Relaxed structures from a DFT study of the aqueous equilibrium [ZrF5(H2O)]⁻ + F⁻ ⇌ [ZrF6]²⁻ + H2O

They can include metastable forms and fragments. Learned potentials proposed many of the starting structures.

A dissolved species (6 F and 1 Zr atoms, charge -2, singlet), relaxed in B3LYP-D4 in a continuum of water:
7
pbc="F F F"
Zr 0 0 0
F -0.978 -1.191 -1.326
F 1.665 -0.072 -1.164
F -0.636 1.645 -1.012
F -1.665 0.072 1.165
F 0.978 1.191 1.327
F 0.635 -1.645 1.011

A dissolved species with 12 outer waters (6 F, 24 H, 12 O and 1 Zr atoms, charge -2, singlet), relaxed in B3LYP-D4 in a continuum of water:
43
pbc="F F F"
Zr -0.409 1.259 -1.529
F -1.992 0.091 -1.991
F 0.405 0.892 -3.341
F -1.353 2.91 -2.188
F -1.178 1.495 0.354
F 1.219 2.373 -0.979
F 0.59 -0.387 -0.821
O 0.73 -1.625 -4.485
H 0.787 -2.216 -3.713
H 0.617 -0.735 -4.095
O -1.894 -3.099 0.709
H -0.958 -3.382 0.808
H -2.008 -2.97 -0.262
O -2.211 -0.631 1.867
H -2.084 -1.498 1.406
H -1.913 0.054 1.239
O 0.781 -2.888 -1.844
H 0.88 -3.421 -1.028
H 0.795 -1.967 -1.509
O 0.842 -3.753 0.842
H 1.242 -2.919 1.194
H 1.226 -4.476 1.36
O 2.722 1.491 1.254
H 2.325 1.728 0.393
H 2.555 0.531 1.348
O 0.872 4.577 0.698
H 1.094 3.893 0.035
H 0.664 4.044 1.491
O 0.373 2.338 2.512
H -0.241 2.071 1.797
H 1.255 2.065 2.164
O -0.008 -0.333 3.492
H 0.145 0.626 3.353
H -0.846 -0.499 2.992
O -2.011 -2.659 -2.042
H -2.077 -1.683 -2.072
H -1.043 -2.828 -2.097
O -1.581 5.164 -0.549
H -1.594 4.409 -1.167
H -0.744 5.03 -0.05
O 1.693 -1.218 1.509
H 1.096 -0.94 2.249
H 1.238 -0.913 0.695

A dissolved species with 12 outer waters (6 F, 24 H, 12 O and 1 Zr atoms, charge -2, singlet), relaxed in B3LYP-D4 in a continuum of water:
43
pbc="F F F"
Zr 0.467 0.638 -1.973
F -1.078 -0.593 -2.414
F 1.516 -0.033 -3.564
F -0.304 2.129 -3.052
F -0.555 1.271 -0.309
F 2.036 1.836 -1.422
F 1.313 -0.859 -0.837
O -3.963 -4.291 -1.528
H -4.626 -4.313 -0.822
H -3.289 -3.641 -1.216
O 0.345 2.874 1.775
H -0.075 2.371 1.049
H 1.301 2.654 1.668
O -2.062 -2.479 -0.687
H -1.206 -2.912 -0.449
H -1.807 -1.838 -1.385
O 2.455 -0.636 1.676
H 2.104 -0.767 0.773
H 1.655 -0.71 2.256
O 2.931 2.043 1.2
H 2.734 2.037 0.242
H 2.821 1.095 1.458
O -0.579 1.681 4.095
H -0.249 2.145 3.287
H -1.514 1.461 3.884
O 0.175 -0.858 3.192
H 0.015 0.011 3.629
H -0.523 -0.877 2.497
O -1.83 -0.541 1.283
H -2.032 -1.276 0.657
H -1.404 0.142 0.722
O 0.717 -0.256 -6.173
H 1.432 -0.714 -6.64
H 1.032 -0.187 -5.247
O -3.146 0.837 3.266
H -3.535 0.215 3.899
H -2.784 0.272 2.542
O 0.483 -3.344 -0.082
H 0.638 -3.406 0.873
H 0.854 -2.472 -0.338
O 3.008 3.926 -2.916
H 2.681 3.182 -2.369
H 3.845 4.182 -2.502
